Relaxed structures: amorphous As16Te46Se38

A learned potential made each cell by melting and quenching, and DFT then relaxed it at 0 K.

A cell of the glass, with its volume free (16 As, 38 Se and 46 Te atoms), relaxed in r2SCAN+rVV10:
100
Lattice="14.8378 0 0 0 14.8378 0 0 0 14.8378" pbc="T T T"
Te 1.874 3.652 0.078
Te 12.988 2.672 0.63
Se 10.827 1.3 0.778
Te 7.921 1.694 0.834
Te 4.883 9.879 0.845
Te 5.142 1.035 0.89
Se 13.265 6.221 0.852
Se 14.65 12.422 1.304
Te 5.542 13.06 1.327
Te 13.76 8.688 1.369
Se 11.461 12.224 1.511
Se 9.179 5.048 1.637
Se 8.813 10.227 1.584
Te 2.133 13.492 1.808
Te 1.593 8.78 1.918
Se 4.099 5.88 2.023
As 12.979 13.971 2.055
As 7.829 6.921 2.328
Se 9.619 8.465 2.93
As 8.811 12.394 2.891
Te 1.188 0.982 3.216
Te 14.792 4.984 3.483
Te 3.419 2.557 3.648
Se 6.702 3.632 3.798
Te 9.585 1.166 3.882
Te 6.272 12.476 3.868
Se 12.722 10.338 3.994
Te 4.025 6.384 4.409
Te 1.961 11.529 4.408
Se 7.185 5.983 4.535
Se 13.085 13.879 4.521
Te 1.143 7.205 4.665
Se 4.715 8.965 4.775
Te 11.993 1.974 4.982
Se 9.598 11.901 5.098
Te 11.369 4.722 5.241
As 12.967 8.513 5.549
Te 7.118 8.811 5.509
As 11.996 12.007 5.568
As 2.52 13.768 5.663
Se 7.95 0.72 5.788
Te 0.47 3.433 5.806
Se 4.333 1.754 5.907
As 6.639 2.78 6.035
Se 1.717 9.804 6.41
Te 9.081 4.524 6.812
Te 10.633 8.09 6.819
Se 4.343 12.987 7.027
Se 0.595 14.089 7.191
Te 13.78 5.38 7.44
Te 14.234 9.708 7.524
Te 7.636 11.67 7.71
Te 6.71 7.459 8.016
Se 10.767 14.598 7.992
Te 2.426 3.487 8.171
Se 4.293 7.942 8.367
As 3.933 0 8.554
Te 10.217 10.057 8.686
Se 6.145 0.901 8.793
Se 0.544 12.605 9.013
Te 9.578 2.992 9.131
As 4.133 10.328 9.151
Se 5.839 4.576 9.58
Te 0.757 5.316 9.574
Te 8.997 13.582 9.617
Te 13.884 1.593 9.65
Te 12.182 6.15 9.827
Se 6.427 10.743 9.807
As 12.213 14.358 9.951
Te 12.319 8.804 10.428
Se 3.123 2.38 10.495
Te 8.202 4.997 10.537
Se 3.865 13.347 10.496
As 5.505 2.404 10.629
As 1.512 14.132 10.629
As 1.426 9.067 10.968
Te 3.266 6.12 11.508
Se 3.517 10.087 11.513
Te 10.461 0.65 11.564
Se 13.261 2.982 11.681
Se 14.586 10.711 11.758
As 8.946 10.803 11.848
Te 6.48 8.009 12.128
Se 11.202 11.339 12.57
Se 8.928 8.526 12.69
Te 7.33 14.004 12.746
Se 1.425 7.411 12.761
Te 0.761 12.827 12.783
Te 4.654 14.584 12.999
Se 10.731 4.853 13.095
Te 12.444 6.731 13.249
Te 7.799 3.125 13.309
As 13.791 1.326 13.367
Te 4.106 4.445 13.628
Se 7.539 11.626 13.643
Se 1.328 1.434 13.678
Te 10.974 13.55 13.945
As 8.67 5.518 14.196
Se 5.466 7.702 14.443
Se 2.567 10.441 14.831

A cell of the glass, with its volume free (16 As, 38 Se and 46 Te atoms), relaxed in r2SCAN+rVV10:
100
Lattice="14.8811 0 0 0 14.8811 0 0 0 14.8811" pbc="T T T"
Te 1.379 5.191 0.011
As 13.774 10.319 0.076
Se 10.706 4.246 0.241
Te 10.811 0.197 0.445
Se 7.502 8.49 0.506
Se 0.167 1.214 0.658
As 3.275 3.556 0.707
As 10.869 6.627 0.676
Se 9.9 11.022 0.744
Se 3.134 14.094 1.002
Se 4.777 5.343 1.245
Se 0.148 12.153 1.151
Se 7.191 14.198 1.347
Te 5.183 12.632 1.757
As 7.832 10.448 1.891
Te 10.961 12.898 2.148
Se 12.734 6.031 2.21
Te 1.293 8.333 2.214
Se 14.099 0.436 2.726
Te 8.403 5.305 2.738
Se 11.049 2.69 2.794
Te 2.753 10.594 2.94
Se 5.702 2.092 3.045
As 7.725 0.768 3.313
Se 4.868 9.187 3.417
As 4.322 5.621 3.661
Te 13.649 9.854 3.67
Te 1.533 0.227 3.881
As 0.677 5.289 3.922
Te 9.033 9.174 3.903
Se 2.649 3.9 4.004
As 10.391 4.488 4.316
Se 7.495 7.194 4.278
Te 12.644 7.37 4.363
Te 6.176 3.894 4.847
Se 14.083 3.604 4.85
Se 11.624 11.053 4.88
Te 11.169 1.225 4.99
Se 6.905 14.434 5.172
Te 13.193 13.013 5.6
Se 9.332 2.863 5.829
As 8.903 13.192 5.776
Te 1.03 7.06 5.875
Te 4.896 9.054 5.984
Te 0.869 0.199 6.503
Te 3.657 6.615 6.607
Se 1.657 10.851 6.692
Te 4.532 2.739 6.851
Te 0.05 2.854 7.111
Se 7.598 11.724 7.13
Se 9.755 14.448 7.712
Se 6.893 6.303 7.753
Te 9.516 6.322 7.763
Te 9.356 9.145 7.816
Se 12.562 5.088 7.916
As 3.561 11.706 7.975
Se 6.739 2.664 8.178
Te 14.679 10.177 8.271
Te 13.049 12.486 8.278
As 11.555 2.827 8.398
Se 6.225 13.948 8.987
As 8.479 13.057 9.225
Te 3.914 9.435 9.276
Se 2.601 13.193 9.536
As 6.712 4.75 9.556
Se 9.628 3.287 9.681
Te 14.852 0.483 9.832
Se 4.318 4.7 9.835
Te 10.676 10.031 10.066
Te 12.538 6.142 10.253
Te 2.199 2.018 10.406
Te 6.131 1.103 10.512
Te 6.401 9.741 10.492
Te 12.685 2.022 10.649
Te 1.481 7.162 10.754
Te 14.825 4.809 11.034
Te 0.872 11.713 10.995
Te 9.483 0.009 11.312
Te 3.973 6.383 11.777
Te 11.547 12.936 12.039
Se 9.177 9.734 12.124
As 7.619 3.714 12.532
Te 10.293 4.02 12.472
Te 9.654 7.142 12.5
Se 13.577 10.786 12.621
Te 5.403 10.796 12.838
Se 1.006 13.591 12.827
Te 5.707 14.327 12.806
Te 2.752 0.908 12.929
Se 8.125 13.354 12.885
Se 6.831 5.859 12.984
Se 4.38 3.12 13.386
Te 12.283 7.433 13.494
Se 12.693 14.545 13.695
Te 14.414 3.287 14.129
Te 5.084 8.72 14.578
Se 0.747 8.769 14.629
As 2.095 12.285 14.615
As 5.739 1.423 14.735
Se 7.806 2.566 14.694

A cell of the glass, with its volume free (16 As, 38 Se and 46 Te atoms), relaxed in r2SCAN+rVV10:
100
Lattice="14.9537 0 0 0 14.9537 0 0 0 14.9537" pbc="T T T"
Se 9.554 2.356 0.318
Te 4.794 11.683 0.287
Te 10.064 10.668 0.589
As 8.765 14.92 0.821
Se 1.137 13.895 0.947
Te 2.104 11.572 1.195
Se 3.202 8.435 1.268
Te 12.259 14.437 1.267
Te 6.204 0.489 1.537
As 11.454 1.936 1.846
Se 7.102 8.862 1.888
As 11.848 6.644 2.057
Se 8.635 12.31 2.113
Te 2.834 3.474 2.164
Te 0.526 8.325 2.511
Se 12.851 8.756 2.694
Te 13.529 4.782 2.856
Se 0.912 2.048 3.003
Te 5.442 7.279 2.962
Te 6.378 11.344 3.076
As 1.906 14.802 3.083
Se 7.197 3.268 3.349
Se 10.284 0.865 3.724
Se 10.151 6.47 3.789
As 0.736 11.825 4.314
Te 0.555 6.28 4.36
Te 10.423 9.644 4.433
Te 3.971 9.927 4.373
Te 11.269 12.287 4.456
Te 9.449 3.078 4.612
Se 0.141 14.134 4.632
Se 4.631 1.034 4.945
Se 2.941 12.151 5.241
Se 8.006 13.97 5.429
As 6.105 2.845 5.474
Se 4.59 4.779 5.466
Te 6.54 6.445 5.545
Te 7.815 10.012 5.485
Te 11.653 6.482 5.981
Te 2.023 8.322 6.102
Se 13.742 2.503 6.246
As 14.451 10.707 6.239
Te 5.756 14.422 6.704
Te 12.651 12.524 6.822
Te 11.694 3.828 6.946
As 8.677 12.211 6.883
Te 4.728 8.315 7.702
Se 2.174 2.112 7.834
As 0.262 3.553 7.894
Se 1.065 11.435 7.901
Se 0.996 7.198 8.193
Se 6.864 12.21 8.441
Se 8.627 1.347 8.517
As 1.238 0.013 8.584
Se 3.361 13.796 8.561
Te 13.369 6.717 8.694
As 4.117 5.814 8.818
Te 7.456 8.17 8.995
Se 6.403 5.07 9.137
Se 5.444 2.825 9.543
Te 10.361 6.808 9.558
Te 12.171 9.064 9.602
Te 10.869 1.122 9.667
Se 3.879 9.732 9.692
Se 14.184 2.853 9.979
Te 14.93 10.382 9.988
Te 11.307 13.412 10.087
As 7.227 1.578 10.528
As 2.16 8.291 10.739
Te 8.563 12.071 10.693
Te 4.557 14.333 10.783
Se 0.961 0.334 11.014
Te 1.072 4.294 11.092
Se 3.728 6.366 11.127
Se 8.415 3.348 11.637
Te 6.454 8.573 11.585
Te 14.555 6.507 11.885
Se 14.239 12.095 11.936
Se 6.482 11.094 12.018
Te 2.282 13.275 11.955
Se 9.963 6.435 12.074
Se 11.789 3.652 12.308
As 10.122 1.894 12.519
As 8.932 8.446 12.852
Se 2.606 9.456 12.891
Te 10.283 12.321 13.249
Te 3.984 2.562 13.296
Se 11.679 9.681 13.3
Te 14.219 10.043 13.51
Se 8.301 14.108 13.587
Te 12.958 14.794 13.591
Te 6.003 5.925 13.729
Se 14.721 1.644 14.055
As 2.574 7.414 14.167
Te 13.108 3.596 14.486
Te 4.636 14.395 14.465
Se 2.181 3.894 14.723
Te 14.927 6.915 14.689
Te 6.05 3.238 14.915
Te 8.289 6.887 14.927

A cell of the glass, with its volume free (16 As, 38 Se and 46 Te atoms), relaxed in r2SCAN+rVV10:
100
Lattice="14.8506 0 0 0 14.8506 0 0 0 14.8506" pbc="T T T"
As 7.704 9.45 0.127
Se 9.943 10.338 0.068
Te 3.481 4.212 0.16
As 11.185 8.344 0.807
Se 6.027 1.131 1.275
Te 1.207 2.988 1.259
As 1.234 13.143 1.334
Se 11.723 13.119 1.495
Se 9.237 3.206 1.574
Se 12.679 1.973 1.836
Te 5.528 3.754 2.115
Te 1.68 10.669 2.084
Se 1.764 7.128 2.236
Se 12.605 9.519 2.33
As 11.373 3.953 2.418
Te 9.343 12.559 2.36
Te 3.896 0.238 2.471
Se 6.978 9.746 2.477
Te 5.585 11.961 2.51
Se 9.132 0.271 2.632
Te 9.454 7.532 2.649
Se 5.116 6.459 2.762
As 14.36 6.482 2.901
As 11.627 0.15 3.02
Se 14.453 13.688 3.117
As 3.084 6.014 3.912
Te 3.455 11.048 4.132
Te 10.652 9.636 4.198
Se 14.767 4.62 4.42
Se 1.388 14.519 4.358
Se 10.596 3.588 4.654
Se 13.931 7.934 4.789
Te 7.037 3.474 4.992
Te 4.709 0.423 5.11
Te 7.208 6.242 5.061
As 11.17 5.899 5.277
Te 7.023 12.563 5.436
Te 13.217 11.592 5.462
Te 7.644 9.726 5.602
Te 4.294 3.126 5.779
Te 3.269 7.758 5.946
Se 12.774 0.728 6.242
As 10.821 14.152 6.189
As 14.627 6.158 6.311
Te 0.672 10.244 6.39
Se 9.125 0.927 6.633
Se 9.274 6.357 6.67
Se 12.478 5.586 7.276
Te 1.106 2.485 7.399
Te 11.312 10.88 7.374
Se 3.392 5.676 7.489
As 10.273 2.8 7.713
Se 7.392 13.068 7.945
Te 1.589 12.239 8.046
As 5.005 12.767 8.089
Se 4.784 10.339 8.191
Se 12.328 1.681 8.323
Te 5.249 1.849 8.407
Te 7.257 9.58 8.385
Se 11.041 13.194 8.389
Te 2.567 0.813 8.956
Te 0.685 4.666 9.204
Se 10.092 8.323 9.213
Te 5.037 6.804 9.312
Te 7.513 4.473 9.537
Te 13.812 8.843 9.56
Se 9.35 2.685 9.93
Te 14.432 12.054 10.146
Se 4.65 13.072 10.496
Se 1.026 7.707 10.607
Te 14.681 14.834 10.629
Te 13.203 4.23 10.697
Te 9.04 6.619 10.708
Te 5.835 0.465 10.92
Te 8.512 13.483 10.976
Se 9.862 11.31 11.167
Te 2.889 3.349 11.32
Te 3.525 6.013 11.59
Te 6.636 8.178 11.601
Te 12.022 8.525 11.728
Se 4.171 9.693 12.033
Te 12.079 11.93 12.402
Te 11.637 14.647 12.633
Se 1.556 14.826 12.556
As 1.767 12.43 12.709
Te 13.861 2.842 12.932
Te 1.192 8.966 12.864
Se 8.333 1.618 13.241
Te 4.573 2.208 13.292
Se 10.512 4.652 13.325
Te 6.317 5.933 13.325
As 9.122 14.196 13.457
Se 13.759 8.019 13.612
Se 6.814 11.41 13.943
Se 3.714 12.862 14.106
As 4.549 10.553 14.231
As 10.283 2.481 14.371
Se 0.001 11.989 14.419
Te 8.828 6.201 14.502
Se 14.508 4.538 14.829

A cell of the glass, with its volume free (16 As, 38 Se and 46 Te atoms), relaxed in r2SCAN+rVV10:
100
Lattice="14.8276 0 0 0 14.8276 0 0 0 14.8276" pbc="T T T"
Se 3.794 11.963 0.088
Se 12.863 4.746 0.16
As 1.305 8.86 0.222
Te 12.367 13.683 0.564
Se 7.614 9.321 0.663
Se 1.112 0.144 0.791
Te 8.225 3.215 0.925
Te 3.698 7.857 1.027
Te 10.443 11.718 1.018
Se 5.024 0.536 1.121
Te 2.573 5.332 1.147
Te 10.896 6.059 1.109
As 12.877 9.76 1.408
Te 6.761 6.948 1.604
Te 2.229 10.879 1.827
Se 0.152 12.317 1.828
Se 14.652 8.065 1.91
Te 6.229 10.783 2.241
Te 8.442 13.96 2.324
Te 10.744 0.675 2.746
Se 9.789 4.376 2.706
Se 13.706 2.443 2.862
Te 5.316 4.443 2.886
Te 6.732 1.316 2.981
Te 2.141 0.564 3.06
Te 10.96 9.048 3.186
As 13.974 4.484 4.131
Se 7.666 10.207 4.233
Se 14.653 0.763 4.255
Te 7.594 7.591 4.283
Te 1.872 4.281 4.385
Te 11.359 11.7 4.396
Se 2.822 7.063 5.02
Se 8.758 2.29 5.125
Te 11.738 7.127 5.229
Se 6.337 5.071 5.256
Te 0.351 7.815 5.269
Te 11.608 14.66 5.343
Se 4.144 9.151 5.564
As 2.113 11.138 5.687
Se 4.158 12.455 5.744
Se 0.285 12.94 5.869
Se 7.886 13.451 5.869
Te 3.352 0.116 6.141
Se 13.218 3.428 6.137
As 6.723 2.862 6.303
As 9.307 0.446 6.631
Te 1.943 2.998 6.821
Te 12.581 10.774 6.757
Te 10.723 8.779 7.223
Te 8.006 6.565 7.343
Te 12.663 5.403 7.696
Te 0.07 7.044 7.915
As 3.792 8.615 7.878
Te 4.041 4.397 8.107
Te 1.886 10.434 8.224
As 0.244 13.326 8.202
Te 8.053 12.559 8.283
Se 10.301 3.058 8.433
Te 8.024 4.009 8.442
Te 13.113 0.332 8.492
Se 2.295 14.693 8.45
Se 5.783 9.561 8.879
Te 5.602 13.687 8.96
Se 6.398 1.22 9.857
As 6.156 7.467 10.106
As 13.574 9.979 10.053
Te 4.222 2.631 10.182
Se 8.547 7.502 10.268
Se 11.287 9.503 10.627
Te 11.822 13.932 10.684
Te 9.55 0.908 10.824
Se 13.9 6.433 11.063
Se 1.953 8.403 11.081
Se 14.124 12.048 11.117
Se 0.756 0.474 11.313
Se 4.106 11.043 11.372
Se 11.638 6.046 11.61
As 5.625 12.851 11.562
Se 13.642 3.157 11.738
Te 7.919 11.613 11.652
Te 6.802 4.394 11.772
Te 2.771 6.022 11.948
As 14.522 8.613 11.952
Te 2.913 14.588 12.4
Se 6.039 8.188 12.478
As 8.366 7.876 12.719
As 11.731 3.996 12.931
As 2.438 11.997 12.866
Te 8.893 13.96 12.882
Te 10.923 10.496 13.024
As 14.254 1.373 13.205
Se 8.625 5.435 13.262
Te 4.837 4.441 13.786
Se 1.061 5.762 13.828
Te 5.863 1.765 13.879
Te 14.249 12.059 13.967
Se 12.122 8.519 14.27
Se 1.226 2.32 14.499
Se 9.849 1.666 14.772

A cell of the glass, with its volume free (16 As, 38 Se and 46 Te atoms), relaxed in r2SCAN+rVV10:
100
Lattice="14.894 0 0 0 14.894 0 0 0 14.894" pbc="T T T"
Te 7.296 1.523 0.05
Se 5.248 6.857 0.076
Te 12.7 9.795 0.367
Se 3.667 12.328 0.624
Te 11.54 5.68 0.662
Se 3.128 1.065 0.765
Te 7.843 10.478 0.807
As 9.802 13.235 0.886
Se 7.272 13.559 0.853
As 1.817 13.953 1.074
Te 5.126 4.556 1.239
Se 8.732 8.155 1.411
Te 0.101 10.903 1.449
Te 14.035 0.866 1.6
Te 14.338 3.628 1.693
Se 10.566 0.414 1.764
Te 3.97 8.255 1.775
Te 9.269 4.733 2.167
Se 0.11 6.875 2.481
Te 2.669 5.679 2.836
Te 12.407 8.023 2.909
Se 9.645 12.056 2.965
Te 13.239 12.485 3.004
Te 7.693 2.282 3.296
Se 2.297 13.511 3.433
As 7.537 13.601 3.412
Se 1.303 3.414 3.478
Te 5.331 0.767 3.579
Se 5.749 8.227 3.694
Se 6.099 11.766 3.983
Se 2.263 9.488 4.244
Te 12.224 3.614 4.397
As 0.269 13.261 4.645
Te 14 0.786 4.689
As 0.633 7.695 4.706
Te 9.502 9.01 4.861
Se 13.644 9.21 4.866
Se 11.825 14.429 4.88
As 3.953 8.108 5.327
Se 5.376 4.684 5.559
Te 7.698 3.608 5.793
Te 14.357 4.601 5.927
Se 2.762 2.347 5.999
As 5.695 0.648 6.23
Se 7.737 14.21 6.301
As 6.163 12.261 6.367
Se 10.769 3.021 6.495
Te 11.091 7.282 6.473
Se 4.197 13.712 6.675
Se 8.49 10.27 6.826
Se 4.531 9.855 6.924
Te 12.008 11.746 7.079
As 4.353 3.524 7.424
Te 6.693 8.591 7.658
Te 1.287 11.34 7.67
Te 11.248 0.822 7.763
Te 1.114 1.405 7.812
Te 2.864 5.7 7.944
Se 9.146 6.279 7.884
Te 12.724 4.975 8.203
Te 14.125 13.066 8.3
Te 11.595 9.817 9.014
Se 4.546 6.998 9.348
Te 14.295 6.966 9.295
Se 9.846 13.18 9.342
Se 6.563 3.989 9.715
Se 1.384 9.765 9.668
Se 7.916 0.962 9.842
Se 4.52 0.614 9.938
Te 2.485 2.291 10.018
Te 12.065 1.706 10.319
Te 9.288 7.093 10.295
Te 1.189 5.328 10.649
As 8.173 10.535 10.705
As 11.497 11.858 10.736
Se 6.633 12.395 10.727
As 3.468 10.19 10.805
As 6.094 2.047 11.105
Te 9.922 3.152 11.229
As 5.483 5.579 11.227
As 8.494 13.935 11.194
Te 11.349 5.594 11.384
Se 2.741 12.243 11.813
Se 6.996 8.914 12.083
Se 3.951 4.201 12.227
Se 3.128 8.286 12.308
Te 13.635 10.439 12.373
Se 9.871 11.106 12.364
Se 14.839 4.765 12.922
Te 14.748 12.841 12.876
Te 3.307 0.526 13.197
Se 12.445 13.973 13.217
As 4.479 12.99 13.397
Te 13.347 1.428 13.605
Te 14.119 7.074 13.698
Se 5.967 9.926 13.946
Te 10.009 7.494 14.128
Te 1.604 8.532 14.313
Te 10.132 1.52 14.38
Te 7.644 4.375 14.756
